Relaxed surfaces of CaTiGeO5 (C2/c)

Miller indices refer to the conventional cell with roughly a = 6.7 Å, b = 9.0 Å, c = 7.2 Å, beta = 113.8°. A slab's termination, or an adsorbate's site, needn't be the most stable one. Unless it was free, the lattice is the bulk crystal's, which may come from another functional.

A (100) slab (8 Ca, 8 Ge, 40 O and 8 Ti atoms), relaxed in r2SCAN:
64
Lattice="7.1333 0 0 0 8.8813 0 0 0 26.5064" pbc="T T F"
O 4.456 3.954 7.666
O 0.889 4.927 7.666
O 6.784 1.921 8.186
O 3.218 6.961 8.186
O 1.856 0.508 8.334
O 5.422 8.374 8.334
Ca 1.934 2.989 8.519
Ca 5.501 5.892 8.519
Ge 5.326 2.839 8.623
Ge 1.759 6.042 8.623
Ti 7.09 0.144 8.824
Ti 3.524 8.738 8.824
O 4.111 1.704 9.272
O 0.544 7.177 9.272
O 6.003 3.878 9.903
O 2.436 5.004 9.903
O 6.872 0.511 10.62
O 3.306 8.371 10.62
O 1.743 2.581 10.99
O 5.309 6.3 10.99
Ca 4.063 1.55 11.747
Ti 2.262 4.417 11.671
Ti 5.829 4.465 11.671
Ca 0.497 7.331 11.747
Ge 0.48 1.662 11.773
O 3.982 3.829 11.789
O 0.415 5.052 11.789
Ge 4.047 7.219 11.773
O 6.273 2.594 12.386
O 2.707 6.287 12.386
O 1.228 0.555 12.884
O 4.795 8.326 12.884
O 1.887 3.886 13.623
O 5.453 4.996 13.623
O 3.974 1.847 14.12
O 0.408 7.035 14.12
O 6.266 0.612 14.717
Ge 2.634 2.778 14.733
Ge 6.201 6.103 14.733
O 2.699 8.27 14.717
Ti 0.852 0.024 14.835
Ca 6.184 2.89 14.759
Ca 2.618 5.991 14.759
Ti 4.419 8.857 14.835
O 1.372 1.859 15.516
O 4.938 7.022 15.516
O 3.375 3.93 15.887
O 6.942 4.951 15.887
O 4.245 0.563 16.604
O 0.678 8.318 16.604
O 6.137 2.736 17.234
O 2.57 6.145 17.234
Ti 3.157 4.297 17.683
Ti 6.724 4.584 17.683
Ge 4.922 1.601 17.883
Ge 1.355 7.28 17.883
Ca 1.18 1.452 17.987
Ca 4.747 7.429 17.987
O 1.259 3.933 18.173
O 4.825 4.948 18.173
O 3.463 2.52 18.32
O 7.03 6.361 18.32
O 5.792 0.486 18.841
O 2.225 8.395 18.841
